Relaxed structures: Fm-3m Al(100) on Cmmm BiTi8O7(010)

9 cells of Al(100) on 3 of BiTi8O7(010), with [011] along [101]; the film is strained by +2.3% and −3.3% in the plane and +0.9% along its normal. The learned potential PET-MAD placed the film on the substrate, for up to three pairs of terminations. DFT then relaxed up to 6 Å on each side of the interface, with the rest of the substrate held and the rest of the film rigid, and the same atoms of each slab alone.

The interface (Al54Bi6O42Ti48), relaxed in r2SCAN+rVV10:
150
Lattice="3.0122 7.7975 0 -9.0365 0 0 0 0 40.96" pbc="T T F"
O -7.529 2.413 6.804
O -4.517 2.413 6.804
O -1.504 2.413 6.804
O -4.515 5.392 6.805
O -1.502 5.392 6.805
O 1.51 5.392 6.805
Ti -6.021 1.487 7.617
Ti -3.009 1.487 7.617
Ti 0.003 1.487 7.617
Ti -6.02 6.32 7.617
Ti -3.008 6.32 7.617
Ti 0.004 6.32 7.617
O -7.528 0.005 7.712
O -4.516 0.005 7.712
O -1.504 0.005 7.712
Ti -4.516 3.904 8.017
Ti -1.504 3.904 8.017
Ti 1.509 3.904 8.017
Ti -7.53 0.005 9.7
Ti -4.518 0.005 9.7
Ti -1.505 0.005 9.7
O -4.516 3.905 10.05
O -1.503 3.905 10.05
O 1.509 3.905 10.05
Ti -6.02 2.479 10.162
Ti -3.008 2.479 10.162
Ti 0.004 2.479 10.162
Ti -6.019 5.33 10.162
Ti -3.007 5.33 10.162
Ti 0.005 5.33 10.162
O -7.527 1.419 11.064
O -4.514 1.419 11.064
O -1.502 1.419 11.064
O -4.514 6.388 11.066
O -1.501 6.388 11.066
O 1.511 6.388 11.066
O -6.024 0 13.07
O -3.012 0 13.07
O 0 0 13.07
Ti -7.53 1.369 13.07
Ti -4.518 1.369 13.07
Ti -1.506 1.369 13.07
Bi -6.024 3.899 13.07
Bi -3.012 3.899 13.07
Bi 0 3.899 13.07
Ti -4.518 6.428 13.07
Ti -1.506 6.428 13.07
Ti 1.506 6.428 13.07
O -7.53 1.374 15.08
O -4.518 1.374 15.08
O -1.506 1.374 15.08
O -4.518 6.423 15.08
O -1.506 6.423 15.08
O 1.506 6.423 15.08
Ti -6.024 2.465 15.938
Ti -3.012 2.465 15.938
Ti 0 2.465 15.938
Ti -6.024 5.332 15.938
Ti -3.012 5.332 15.938
Ti 0 5.332 15.938
O -4.518 3.899 16.037
O -1.506 3.899 16.037
O 1.506 3.899 16.037
Ti -7.53 0 16.498
Ti -4.518 0 16.498
Ti -1.506 0 16.498
Ti 1.506 3.899 18.025
Ti -4.516 3.898 18.05
Ti -1.508 3.899 18.05
O -7.539 0.002 18.482
O -4.519 0 18.474
O 1.514 7.796 18.482
Ti -6.02 1.44 18.575
Ti -3.009 1.444 18.588
Ti -0.006 1.444 18.581
Ti -6.019 6.354 18.581
Ti -3.015 6.354 18.587
Ti -0.005 6.358 18.575
O -7.537 2.502 19.409
O -4.521 2.495 19.436
O -1.505 2.495 19.443
O -4.52 5.303 19.441
O -1.505 5.302 19.435
O 1.512 5.296 19.407
O -6.037 3.903 21.282
O -3.012 3.899 21.275
O 0.012 3.896 21.283
Bi -6.022 0.021 21.362
Ti -7.493 2.579 21.445
Ti 1.47 5.219 21.444
Bi -0.001 7.778 21.362
Ti -4.513 2.608 21.55
Ti -4.54 5.214 21.55
Ti -1.511 5.192 21.547
Bi 3.013 7.797 21.508
Ti -1.483 2.584 21.556
Al -2.806 1.278 23.966
Al -5.63 1.65 23.954
Al -0.413 6.16 23.957
Al -3.236 6.532 23.967
Al 0.876 2.655 24.127
Al -1.656 3.722 24.101
Al -4.387 4.089 24.101
Al -6.916 5.162 24.129
Al -0.012 0.012 24.283
Al -4.529 0.008 25.93
Al -7.196 0.837 26.044
Al 1.151 6.98 26.045
Al -0.881 1.788 26.088
Al -6.204 3.424 26.089
Al 0.162 4.391 26.089
Al -5.161 6.029 26.088
Al -3.519 2.605 26.17
Al -2.523 5.209 26.171
Al -0.01 0.009 28.03
Al 0.995 2.597 28.042
Al 1.998 5.218 28.042
Al -2.697 0.849 28.061
Al -5.364 1.71 28.059
Al -1.673 3.466 28.099
Al -4.371 4.35 28.098
Al -0.679 6.105 28.059
Al -3.347 6.966 28.06
Al -4.528 0.009 30.037
Al -7.206 0.875 30.037
Al -0.847 1.742 30.037
Al -3.524 2.608 30.037
Al -6.202 3.474 30.037
Al 0.157 4.341 30.037
Al -2.52 5.207 30.037
Al -5.198 6.074 30.037
Al 1.161 6.94 30.037
Al -0.012 0.008 32.059
Al -2.689 0.875 32.059
Al -5.367 1.741 32.059
Al 0.992 2.607 32.059
Al -1.685 3.474 32.059
Al -4.363 4.34 32.059
Al 1.996 5.207 32.059
Al -0.681 6.073 32.059
Al -3.359 6.939 32.059
Al -4.527 0.008 34.103
Al -7.205 0.874 34.103
Al -0.846 1.74 34.103
Al -3.523 2.607 34.103
Al -6.201 3.473 34.103
Al 0.158 4.34 34.103
Al -2.519 5.206 34.103
Al -5.197 6.072 34.103
Al 1.162 6.939 34.103

The strained slab of Fm-3m Al(100) alone (Al54), relaxed in r2SCAN+rVV10:
54
Lattice="3.0122 7.7975 0 -9.0365 0 0 0 0 24" pbc="T T F"
Al -0.011 0.013 7.093
Al -2.689 0.879 7.093
Al -5.366 1.746 7.093
Al 0.993 2.612 7.093
Al -1.685 3.479 7.093
Al -4.362 4.345 7.093
Al 1.997 5.212 7.093
Al -0.681 6.078 7.093
Al -3.358 6.944 7.093
Al -4.529 0.013 9.08
Al -7.207 0.88 9.08
Al -0.848 1.746 9.08
Al -3.525 2.612 9.08
Al -6.203 3.479 9.08
Al 0.156 4.345 9.08
Al -2.521 5.212 9.08
Al -5.199 6.078 9.08
Al 1.16 6.944 9.08
Al -0.011 0.013 11.051
Al -2.689 0.88 11.051
Al -5.366 1.746 11.051
Al 0.993 2.613 11.051
Al -1.685 3.479 11.051
Al -4.362 4.346 11.051
Al 1.997 5.212 11.051
Al -0.681 6.078 11.051
Al -3.358 6.945 11.051
Al -4.529 0.014 13.012
Al -7.207 0.88 13.012
Al -0.848 1.747 13.012
Al -3.525 2.613 13.012
Al -6.203 3.479 13.012
Al 0.156 4.346 13.012
Al -2.521 5.212 13.012
Al -5.199 6.079 13.012
Al 1.16 6.945 13.012
Al -0.013 0.013 15.034
Al -2.69 0.88 15.034
Al -5.368 1.746 15.034
Al 0.991 2.612 15.034
Al -1.687 3.479 15.034
Al -4.364 4.345 15.034
Al 1.995 5.212 15.034
Al -0.682 6.078 15.034
Al -3.36 6.944 15.034
Al -4.529 0.013 17.078
Al -7.206 0.879 17.078
Al -0.847 1.745 17.078
Al -3.524 2.612 17.078
Al -6.202 3.478 17.078
Al 0.157 4.344 17.078
Al -2.52 5.211 17.078
Al -5.198 6.077 17.078
Al 1.161 6.944 17.078

The interface (Al54Bi6O42Ti48), relaxed in r2SCAN+rVV10:
150
Lattice="3.0122 7.7975 0 -9.0365 0 0 0 0 40.32" pbc="T T F"
Bi -6.021 7.787 6.607
Bi -3.009 7.787 6.607
Bi 0.003 7.787 6.607
O -6.027 3.889 6.777
O -3.015 3.889 6.777
O -0.003 3.889 6.777
Ti -7.531 2.537 7.048
Ti -4.519 2.537 7.048
Ti -1.507 2.537 7.048
Ti -4.523 5.237 7.052
Ti -1.51 5.237 7.052
Ti 1.502 5.237 7.052
O -7.529 2.519 8.941
O -4.517 2.519 8.941
O -1.505 2.519 8.941
O -4.519 5.274 8.944
O -1.507 5.274 8.944
O 1.505 5.274 8.944
Ti -6.026 1.415 9.794
Ti -3.013 1.415 9.794
Ti -0.001 1.415 9.794
Ti -6.025 6.378 9.797
Ti -3.013 6.378 9.797
Ti 0 6.378 9.797
O -4.52 7.796 9.874
O -1.508 7.796 9.874
O 1.504 7.796 9.874
Ti -4.519 3.896 10.359
Ti -1.507 3.896 10.359
Ti 1.506 3.896 10.359
Ti -7.53 0 11.874
Ti -4.518 0 11.874
Ti -1.506 0 11.874
O -4.518 3.899 12.335
O -1.506 3.899 12.335
O 1.506 3.899 12.335
Ti -6.024 2.465 12.435
Ti -3.012 2.465 12.435
Ti 0 2.465 12.435
Ti -6.024 5.332 12.435
Ti -3.012 5.332 12.435
Ti 0 5.332 12.435
O -7.53 1.374 13.293
O -4.518 1.374 13.293
O -1.506 1.374 13.293
O -4.518 6.423 13.293
O -1.506 6.423 13.293
O 1.506 6.423 13.293
O -6.024 0 15.302
O -3.012 0 15.302
O 0 0 15.302
Ti -7.53 1.369 15.302
Ti -4.518 1.369 15.302
Ti -1.506 1.369 15.302
Bi -6.024 3.899 15.302
Bi -3.012 3.899 15.302
Bi 0 3.899 15.302
Ti -4.518 6.428 15.302
Ti -1.506 6.428 15.302
Ti 1.506 6.428 15.302
O -7.522 1.377 17.31
O -4.519 1.375 17.313
O -1.506 1.376 17.306
O -4.513 6.426 17.313
O -1.51 6.425 17.311
O 1.51 6.425 17.306
Ti -6.022 2.467 18.175
Ti -3.013 2.464 18.164
Ti 0.003 2.467 18.157
Ti -6.019 5.338 18.164
Ti -3.01 5.335 18.175
Ti 0.002 5.335 18.158
O -7.523 3.901 18.254
O -4.516 3.901 18.27
O -1.508 3.901 18.254
Ti -7.521 0.006 18.719
Ti -1.504 0.002 18.713
Ti -1.509 7.795 18.72
Ti -1.5 3.889 20.242
Ti 1.506 3.912 20.241
Ti -4.516 3.901 20.262
O -7.51 0.01 20.72
O -1.503 0.002 20.701
O -1.52 7.792 20.721
Ti -6.037 1.424 20.835
Ti -3.035 1.402 20.793
Ti 0.003 1.424 20.817
Ti -5.994 6.4 20.792
Ti -2.992 6.378 20.835
Ti 0.004 6.378 20.818
O -1.562 2.509 21.639
O 1.569 5.293 21.637
O -4.54 2.546 21.695
O -7.538 2.58 21.698
O -1.491 5.222 21.699
O -4.489 5.257 21.695
Al -1.704 2.148 23.445
Al 1.715 5.652 23.443
Al -4.655 2.349 23.52
Al -7.909 2.87 23.497
Al -1.115 4.93 23.498
Al -4.37 5.459 23.519
Al -8.881 0.161 23.586
Al -0.146 7.639 23.59
Al -6.02 0.006 23.705
Al -3.118 3.556 25.405
Al -5.901 4.258 25.409
Al -1.497 0.008 25.708
Al -6.87 1.722 25.667
Al -2.146 6.093 25.664
Al -4.178 0.894 25.779
Al -0.47 2.621 25.764
Al 0.489 5.192 25.765
Al -4.838 6.921 25.778
Al -5.023 2.671 27.612
Al -3.991 5.144 27.611
Al -6.013 0.009 27.696
Al 0.339 0.888 27.691
Al -2.349 1.779 27.65
Al -7.67 3.484 27.676
Al -1.345 4.33 27.676
Al -6.666 6.036 27.651
Al -0.317 6.926 27.691
Al -1.496 0.009 29.636
Al -4.173 0.875 29.636
Al -6.851 1.741 29.636
Al -0.492 2.608 29.636
Al -3.169 3.474 29.636
Al -5.846 4.341 29.636
Al 0.513 5.207 29.636
Al -2.165 6.073 29.636
Al -4.842 6.94 29.636
Al -6.016 0.008 31.658
Al -8.693 0.874 31.658
Al -2.334 1.741 31.658
Al -5.012 2.607 31.658
Al -7.689 3.474 31.658
Al -1.33 4.34 31.658
Al -4.008 5.206 31.658
Al -6.685 6.073 31.658
Al -0.326 6.939 31.658
Al -1.495 0.007 33.702
Al -4.172 0.874 33.702
Al -6.85 1.74 33.702
Al -0.491 2.607 33.702
Al -3.168 3.473 33.702
Al -5.846 4.339 33.702
Al 0.513 5.206 33.702
Al -2.164 6.072 33.702
Al -4.842 6.938 33.702
